Relaxed structures: amorphous W53Ir30B10Pt7

A learned potential made each cell by melting and quenching, and DFT then relaxed it at 0 K.

A cell of the glass, with its volume free (10 B, 30 Ir, 7 Pt and 53 W atoms), relaxed in r2SCAN:
100
Lattice="11.4036 0 0 0 11.4036 0 0 0 11.4036" pbc="T T T"
W 5.308 11.02 0.052
Pt 0.282 11.122 0.312
W 6.788 8.402 0.356
W 10.853 2.344 0.64
Pt 4.027 4.071 0.567
W 1.201 4.441 0.813
Ir 9.175 0.406 0.864
W 6.96 1.904 0.933
Ir 4.308 8.624 0.896
W 9.636 9.217 0.925
Ir 9.127 4.258 1.119
W 0.969 8.51 1.209
W 10.662 6.427 1.276
W 2.914 6.485 1.282
W 2.742 10.655 1.343
Pt 6.176 5.985 1.425
B 7.109 4.083 1.506
Ir 4.366 1.502 1.572
W 7.073 10.412 2.074
W 1.636 1.574 2.24
W 8.349 7.48 2.384
B 8.362 1.035 2.689
Ir 5.545 3.543 2.841
W 11.186 3.887 2.856
W 2.769 3.884 3.025
Ir 5.931 8.184 3.12
W 0.515 10.514 3.125
W 4.682 10.583 3.222
Ir 10.473 1.371 3.261
W 1.24 6.381 3.337
Ir 2.812 8.594 3.255
Ir 10.712 8.09 3.443
W 9.309 10.329 3.362
W 6.358 1.169 3.641
W 8.246 3.191 3.571
Ir 4.112 6.289 3.698
Ir 9.541 5.642 3.923
W 6.857 5.578 3.962
W 3.908 1.853 4.505
B 4.516 4.382 4.509
W 2.532 10.856 4.641
W 1.274 2.026 4.779
Pt 6.982 10.089 4.868
W 8.671 0.803 5.105
Ir 1.015 4.612 5.092
W 6.167 3.215 5.524
W 10.222 3.256 5.455
W 4.682 8.33 5.501
W 0.934 8.957 5.581
W 7.328 7.494 5.694
Ir 9.419 9.076 5.695
Ir 2.444 6.774 5.827
W 11.185 0.167 5.875
W 10.791 6.676 5.898
Ir 4.733 11.02 5.999
B 8.165 2.741 6.149
W 3.161 3.851 6.211
W 5.248 5.817 6.176
W 8.143 4.982 6.384
W 6.959 0.66 6.979
W 2.396 0.573 7.111
Ir 4.734 2.004 7.285
Ir 0.53 2.404 7.327
B 10.779 8.738 7.345
W 6.844 9.423 7.533
Ir 9.405 1.731 7.621
W 3.182 9.38 7.562
W 1.241 5.009 7.714
W 9.402 10.518 7.932
Ir 10.121 4.386 7.99
W 3.703 6.841 8.132
W 9.324 7.03 8.117
Ir 0.999 7.539 8.058
Ir 7.108 3.115 8.232
Ir 0.696 10.228 8.215
W 6.621 6.708 8.512
Pt 4.817 4.464 8.552
Pt 2.709 2.762 8.742
W 5.11 11.267 8.746
B 8.203 5.05 8.864
W 11.057 0.799 9.382
Ir 5.097 8.678 9.521
W 7.846 0.584 9.616
Ir 8.452 8.94 9.749
Ir 0.411 3.337 9.899
B 6.657 10.088 9.922
Ir 2.721 11.332 9.878
W 2.502 5.261 10.025
Ir 11.065 5.917 9.956
Pt 9.071 2.948 10.153
W 11.077 8.503 10.185
Ir 5.137 2.096 10.326
Ir 2.592 8.015 10.304
B 1.502 9.821 10.523
W 6.692 4.326 10.608
Ir 4.839 6.29 10.557
W 8.54 6.497 10.917
W 2.404 2 11.248
B 1.112 6.699 11.255
B 7.669 10.537 11.332

A cell of the glass, with its volume free (10 B, 30 Ir, 7 Pt and 53 W atoms), relaxed in r2SCAN:
100
Lattice="11.4203 0 0 0 11.4203 0 0 0 11.4203" pbc="T T T"
Ir 8.037 0.217 0.057
Pt 10.146 4.815 0.258
W 2.372 7.941 0.422
Ir 8.099 2.887 0.618
Ir 4.815 10.649 0.668
Ir 6.931 6.572 0.766
W 10.35 10.26 0.919
Ir 1.697 10.927 0.863
W 3.868 6.009 0.971
W 5.84 4.068 1.158
B 0.068 0.857 1.432
W 7.231 9.656 1.386
W 3.871 1.484 1.503
Ir 2.67 3.86 1.626
W 9.417 7.706 1.705
Ir 4.855 8.315 1.787
W 11.39 3.156 1.926
W 0.801 5.898 2.068
W 6.438 1.107 2.189
Ir 0.667 8.549 2.257
W 9.259 0.935 2.366
W 8.599 5.411 2.551
W 3.101 10.079 2.814
Ir 5.435 5.845 3.018
W 1.584 1.336 3.094
W 7.163 7.686 3.271
Ir 4.884 3.2 3.397
Ir 8.974 9.791 3.432
W 11.404 10.815 3.414
W 7.814 3.006 3.466
W 3.038 7.108 3.503
B 4.655 8.767 3.767
W 6.276 10.318 3.938
Pt 10.765 4.585 4.03
Ir 4.049 0.696 4.113
W 2.301 3.725 4.116
W 9.888 7.233 4.358
Pt 10.601 1.962 4.482
W 1.216 8.713 4.775
W 1.304 5.903 5.044
W 6.266 1.64 5.125
W 8.558 0.338 5.179
B 2.346 1.594 5.152
Ir 7.265 5.886 5.195
B 9.168 5.168 5.32
W 4.52 5.293 5.318
Ir 5.328 7.852 5.471
W 3.548 9.733 5.512
W 7.8 8.73 5.654
W 0.678 0.189 5.867
W 10.327 9.562 5.934
Ir 8.515 3.097 6.003
W 4.037 2.804 6.112
B 2.645 4.632 6.326
Pt 1.166 2.865 6.531
W 5.992 10.619 6.637
Ir 6.322 3.888 6.843
W 3.012 7.061 6.792
W 10.542 4.477 6.925
Ir 0.202 7.297 6.874
W 3.088 0.578 7.13
B 7.522 1.349 7.066
W 9.033 6.725 7.102
W 10.15 1.671 7.442
W 1.584 9.58 7.447
W 6.059 6.368 7.635
W 8.568 10.744 7.598
B 10.944 10.807 7.797
Ir 5.514 1.584 7.981
Ir 4.088 4.783 8.014
Ir 4.663 8.702 7.972
W 1.442 5.183 8.144
Pt 7.338 8.595 8.35
B 4.501 10.941 8.376
Ir 10.237 8.801 8.56
Ir 0.964 0.689 8.775
Ir 2.692 2.672 8.756
Ir 7.976 1.502 9.18
W 9.046 3.883 9.16
W 10.535 6.132 9.205
Pt 1.585 7.568 9.221
W 0.182 3.286 9.421
W 6.415 3.783 9.438
Ir 7.776 6.24 9.615
W 6.237 10.75 9.649
Ir 9.996 11.162 9.764
Ir 3.996 6.632 9.87
Ir 3.355 9.493 10.021
W 3.523 0.616 10.128
W 0.794 9.929 10.153
W 4.048 3.75 10.603
Ir 5.886 8.443 10.642
B 5.598 5.58 10.721
W 8.572 8.808 10.712
W 1.42 5.344 10.95
Ir 5.8 1.638 10.997
W 10.262 1.791 11.199
Pt 11.117 7.65 11.223
W 1.64 2.1 11.399
B 7.965 4.896 11.378

A cell of the glass, with its volume free (10 B, 30 Ir, 7 Pt and 53 W atoms), relaxed in r2SCAN:
100
Lattice="11.4288 0 0 0 11.4288 0 0 0 11.4288" pbc="T T T"
W 7.168 0.553 0.03
B 1.477 7.573 0.076
Ir 6.395 9.258 0.088
Ir 2.738 10.858 0.152
Ir 8.066 5.388 0.33
Ir 0.355 5.571 0.365
W 0.225 0.465 0.589
B 2.212 4.403 0.592
W 3.685 8.369 0.852
W 2.744 2.151 1.011
W 5.893 6.835 1.084
W 4.379 4.501 1.214
Ir 9.915 3.713 1.344
Ir 8.378 7.85 1.285
W 7.112 3.182 1.526
Ir 4.99 11.215 1.475
W 1.284 9.203 1.668
W 10.137 9.775 1.754
Ir 2.11 6.514 2.023
B 6.803 0.988 2.118
W 9.23 1.118 2.26
W 7.613 10.281 2.261
W 10.943 7.325 2.509
Pt 0.633 2.296 2.649
B 11.306 0.014 2.752
W 4.853 2.027 2.816
W 8.783 5.713 2.823
W 2.309 11.38 2.803
W 5.155 9.063 2.852
W 0.148 4.799 2.987
W 2.768 4.115 3.181
Ir 4.373 6.353 3.29
Ir 6.835 7.204 3.671
Ir 8.566 3.33 3.761
W 6.066 4.245 3.828
W 2.707 8.555 3.851
Ir 0.227 9.645 4.089
W 7.051 0.989 4.266
W 9.157 8.094 4.304
W 9.349 10.767 4.403
Ir 4.495 11.134 4.388
W 2.759 1.842 4.685
W 0.096 0.921 4.762
B 9.224 1.549 4.753
Ir 1.916 6.285 4.776
Ir 6.83 9.815 4.77
Ir 10.586 5.909 5.041
Pt 4.85 8.146 5.429
W 1.205 3.808 5.458
Ir 3.983 4.752 5.522
B 5.71 6.164 5.471
Ir 5.136 2.301 5.58
W 7.964 5.385 5.575
W 2.135 10.676 5.589
Ir 10.304 3.118 5.907
W 0.207 8.093 6.111
W 7.688 2.718 6.341
B 5.968 4.392 6.403
Ir 6.38 0.195 6.719
W 8.484 9.557 6.673
Ir 9.536 0.615 6.773
Ir 2.609 7.91 6.902
W 1.015 1.275 7.118
Ir 9.172 7.143 7.071
W 3.864 0.521 7.344
W 3.152 3.039 7.423
Pt 6.536 7.417 7.365
W 2.083 5.472 7.543
W 10.85 5.202 7.579
Ir 4.473 9.509 7.71
W 1.478 10.115 8.021
Pt 5.763 2.916 8.219
W 7.579 5.012 8.248
W 4.685 5.547 8.187
W 9.628 2.765 8.399
Ir 10.586 9.068 8.418
B 9.123 10.633 8.504
Ir 0.832 3.368 8.669
W 7.73 0.928 8.8
Pt 6.977 9.794 8.818
B 10.056 6.849 8.993
B 4.207 1.779 9.241
W 10.871 0.406 9.251
W 0.89 7.039 9.266
W 2.146 1.002 9.67
W 5.233 7.749 9.722
Ir 2.898 8.736 9.683
W 7.931 7.277 9.789
Ir 3.199 3.597 10.032
Pt 4.836 11.218 9.977
W 9.888 4.828 10.086
Ir 7.594 3.171 10.187
W 5.768 5.015 10.468
W 0.557 9.708 10.602
Ir 3.119 6.226 10.708
W 9.021 10.173 10.778
W 9.514 1.795 11.107
W 0.612 3.012 11.145
W 10.406 7.648 11.116
Pt 5.163 2.28 11.279

A cell of the glass, with its volume free (10 B, 30 Ir, 7 Pt and 53 W atoms), relaxed in r2SCAN:
100
Lattice="11.402 0 0 0 11.402 0 0 0 11.402" pbc="T T T"
W 2.501 6.92 0.04
W 6.03 4.512 0.34
B 4.689 7.536 0.306
W 2.657 0.426 0.583
Ir 0.011 7.501 0.576
B 4.663 10.592 0.569
Pt 7.617 11.389 0.8
Ir 8.708 7.044 0.948
W 11.117 0.378 1.06
W 6.526 8.901 1.137
W 1.361 4.291 1.467
W 1.316 9.71 1.648
W 7.088 2.442 1.736
W 4.05 2.674 1.672
W 9.561 9.489 1.673
W 10.121 2.96 1.882
W 3.813 5.562 1.927
W 6.153 6.516 2.154
Ir 5.207 0.202 2.285
W 4.007 8.828 2.27
Pt 10.693 5.748 2.424
W 8.205 4.899 2.482
Ir 1.909 7.304 2.53
W 1.45 1.805 2.591
Ir 9.141 0.714 2.974
W 7.542 10.07 3.325
W 5.615 3.962 3.412
B 5.95 8.44 3.374
Ir 8.565 7.537 3.535
Ir 2.747 11.077 3.51
W 11.115 8.204 3.641
Ir 2.794 4.005 3.765
W 0.003 10.778 3.754
B 10.745 1.769 4.015
W 0.165 3.844 3.98
W 6.635 1.402 4.303
W 4.31 6.999 4.33
W 8.616 3.098 4.4
W 4.058 1.748 4.563
Ir 1.26 6.128 4.638
W 5.001 10.189 4.571
W 7.11 5.646 4.807
W 2.131 8.908 4.786
W 9.967 5.873 5.175
W 1.302 1.411 5.422
Ir 6.755 8.175 5.426
W 9.47 9.087 5.581
W 9.845 0.417 5.689
Pt 7.313 10.809 5.83
W 4.04 4.671 5.852
W 6.23 3.484 6.184
W 10.511 3.06 6.257
Ir 1.509 4.068 6.271
Ir 3.152 11.115 6.345
W 0.222 7.661 6.464
Ir 4.277 8.517 6.503
Ir 0.558 10.421 6.511
Ir 2.577 6.613 6.91
W 5.616 1.108 6.983
Ir 8.194 1.885 7.046
B 5.236 10.309 6.969
Ir 8.348 4.717 7.064
W 5.731 6.258 7.068
W 3.337 2.409 7.229
W 8.751 7.274 7.477
Ir 10.95 5.325 7.727
Ir 8.507 10.145 7.966
W 6.256 8.561 8.223
W 2.519 9.184 8.308
B 6.265 10.739 8.265
W 10.303 0.75 8.412
W 10.725 9.188 8.437
Ir 0.757 2.747 8.54
Ir 4.807 4.323 8.599
W 1.501 0.309 8.664
W 2.276 4.832 8.743
W 9.663 3.335 8.943
W 4.066 11.32 8.966
B 5.064 2.082 9.075
Pt 1.028 7.178 9.18
W 7.034 3.233 9.271
W 4.16 6.938 9.308
W 7.492 0.749 9.438
Ir 6.967 5.933 9.408
W 9.791 6.547 9.84
Ir 3.06 2.159 9.961
W 8.09 8.459 10.119
B 5.84 7.979 10.37
Ir 0.825 9.956 10.436
Ir 5.971 10.237 10.387
Pt 9.575 10.659 10.534
Pt 0.358 4.927 10.553
B 10.259 8.641 10.767
Ir 3.36 9.357 10.895
Ir 9.374 1.859 11.001
Ir 3.537 4.557 10.997
Ir 5.454 1.416 11.112
Pt 8.747 4.447 11.248
Ir 0.741 2.369 11.279
B 6.81 6.807 11.386

A cell of the glass, with its volume free (10 B, 30 Ir, 7 Pt and 53 W atoms), relaxed in r2SCAN:
100
Lattice="11.425 0 0 0 11.425 0 0 0 11.425" pbc="T T T"
Pt 4.486 0.177 0.318
Ir 6.103 7.717 0.309
W 10.916 10.144 0.313
W 6.754 10.331 0.364
Ir 3.623 6.888 0.74
Ir 1.457 2.919 1.045
Ir 1.9 0.121 1.078
W 9.922 3.666 1.349
W 1.62 8.669 1.348
Ir 8.203 1.777 1.482
W 0.663 5.766 1.473
Ir 10.855 1.137 1.708
W 6.279 3.716 1.674
W 10.035 7.995 1.809
Ir 4.577 9.271 1.844
W 7.76 5.962 1.859
W 3.78 2.022 2.094
W 8.904 10.724 2.143
W 3.491 4.628 2.304
Ir 7.229 8.693 2.476
B 3.832 11.242 2.521
W 6.107 0.13 2.749
W 5.397 6.734 2.724
W 0.193 10.308 2.939
W 10.047 5.554 3.146
W 0.174 3.239 3.369
W 2.987 7.313 3.373
B 8.101 0.852 3.463
W 1.589 1.171 3.552
Ir 2.648 9.906 3.588
W 8.379 3.213 3.835
W 0.359 7.826 3.777
B 9.848 9.415 3.841
Ir 5.405 2.865 3.931
W 1.467 5.316 4.267
W 7.077 5.373 4.368
Pt 8.994 7.576 4.533
W 5.398 9.269 4.516
W 10.046 0.416 4.556
W 2.851 3.06 4.729
W 4.174 0.563 4.826
Ir 4.39 5.193 4.781
W 7.906 10.119 4.775
B 5.064 7.163 5.222
W 6.941 1.194 5.294
Ir 10.349 4.317 5.373
Ir 1.365 11.141 5.6
B 3.477 9.98 5.65
Ir 1.889 8.532 5.794
W 10.728 9.428 5.986
W 0.023 2.036 6.106
W 6.278 3.622 6.275
W 11.182 6.584 6.261
Ir 8.756 2.648 6.512
Ir 8.437 5.747 6.542
Ir 7.171 8.138 6.505
W 2.927 6.418 6.586
Ir 6.221 10.677 6.735
Ir 1.23 4.247 6.753
W 2.526 1.634 7.005
W 4.564 8.452 7.038
W 9.192 0.083 7.095
B 8.903 9.264 7.172
W 5.746 5.985 7.273
Ir 5.019 1.504 7.402
W 3.823 4.137 7.41
Pt 2.917 10.326 7.827
W 0.477 0.129 8.063
W 10.161 4.453 8.124
B 7.822 3.553 8.182
W 1.005 8.336 8.192
W 9.673 7.415 8.28
W 7.389 1.277 8.657
Pt 0.833 5.825 8.836
Ir 10.004 2.002 8.903
B 3.868 2.561 8.941
W 7.723 10.033 8.89
W 10.378 9.773 9.022
W 1.654 3.014 9.082
Ir 5.852 3.577 9.064
Ir 7.767 5.544 9.132
Pt 6.18 7.93 9.103
Pt 3.482 6.743 9.168
Ir 5.298 10.828 9.208
W 2.893 0.691 9.765
Ir 1.537 9.953 10.198
W 8.442 3.395 10.511
W 4.077 9.098 10.546
Ir 11.189 3.97 10.566
B 2.185 7.779 10.565
W 0.281 1.17 10.651
Ir 8.872 0.083 10.788
Ir 0.102 7.645 10.82
Pt 8.704 8.564 10.929
W 2.266 5.076 10.967
B 7.61 6.508 10.973
Ir 3.887 3.09 11.088
W 5.588 5.143 11.12
W 6.391 1.84 11.158
Ir 9.593 5.977 11.244

A cell of the glass, with its volume free (10 B, 30 Ir, 7 Pt and 53 W atoms), relaxed in r2SCAN:
100
Lattice="11.4283 0 0 0 11.4283 0 0 0 11.4283" pbc="T T T"
W 9.511 11.278 0.029
B 6.621 2.708 0.194
Ir 4.488 2.194 0.263
Ir 3.073 8.278 0.318
W 6.898 0.594 0.361
W 8.923 2.701 0.571
W 3.812 5.535 0.636
W 8.13 6.028 0.747
Pt 5.175 10.043 0.916
Ir 1.376 5.803 1.049
W 9.875 8.93 1.034
Ir 6.041 4.498 1.125
Ir 2.001 1.432 1.167
Ir 5.587 7.408 1.205
W 0.272 3.521 1.734
B 9.626 4.531 1.837
W 11.328 11.414 1.984
W 2.668 10.302 2.069
B 2.995 7.271 2.197
W 0.913 8.465 2.154
W 3.126 3.597 2.327
W 7.489 10.219 2.316
W 10.477 6.533 2.44
W 4.493 0.695 2.508
Ir 8.58 1.008 2.574
B 9.483 3.035 2.747
Ir 7.903 7.674 2.655
W 6.303 2.515 2.76
W 7.816 4.877 3.178
Ir 4.331 6.061 3.368
Ir 5.234 9.599 3.547
W 1.581 5.83 3.626
Pt 9.927 9.404 3.605
Pt 1.962 1.01 3.747
Ir 10.794 1.688 3.942
W 10.389 4.518 4.116
W 2.917 8.313 4.365
W 0.97 10.101 4.376
W 1.404 3.39 4.497
Pt 4.248 2.349 4.591
W 6.504 0.492 4.685
W 8.378 2.526 4.735
B 10.265 11.178 4.721
W 6.485 6.784 4.828
W 9.189 7.111 4.865
Ir 7.465 9.295 4.855
W 3.7 10.986 4.925
Ir 6.151 4.2 5.147
W 0.355 7.61 5.091
W 3.369 4.751 5.515
B 4.303 6.887 5.458
W 8.65 4.911 6.099
Ir 0.363 0.388 6.311
Ir 9.157 0.604 6.337
W 4.999 8.802 6.315
Ir 10.877 2.988 6.422
W 0.6 5.303 6.465
W 10.148 9.534 6.459
W 2.313 2.033 6.671
Ir 2.541 7.17 6.813
W 2.236 9.909 6.851
Pt 6.967 1.975 6.953
W 7.783 7.763 7.023
Pt 4.781 0.374 7.094
B 8.876 2.812 7.125
W 7.266 10.56 7.052
W 4.684 3.157 7.217
Ir 10.243 6.985 7.442
W 4.92 6.41 7.652
Ir 6.761 4.727 7.886
Ir 2.641 4.538 8.076
Ir 9.562 4.349 8.493
W 0.719 8.535 8.515
B 3.407 10.984 8.577
Ir 10.396 11.2 8.617
W 0.642 2.841 8.706
Ir 1.431 0.176 8.85
W 3.663 8.724 8.897
Ir 6.318 8.675 8.884
Pt 0.439 5.61 9.106
W 3.418 1.84 9.24
W 9.031 1.897 9.288
Ir 8.288 6.627 9.366
W 9.598 8.9 9.427
Ir 6.201 1.98 9.53
Ir 7.829 10.919 9.538
W 4.685 4.175 9.832
W 2.707 6.498 9.771
W 5.283 10.925 9.761
W 5.831 6.405 10.206
W 7.619 4.183 10.263
B 5.074 8.579 10.803
Ir 2.08 3.564 10.862
B 9.563 7.225 10.948
W 0.297 7.624 10.949
W 0.56 10.236 10.914
Ir 3.024 11.056 10.941
Ir 11.235 1.935 11.028
W 10.42 5.063 11.193
W 7.579 8.719 11.29
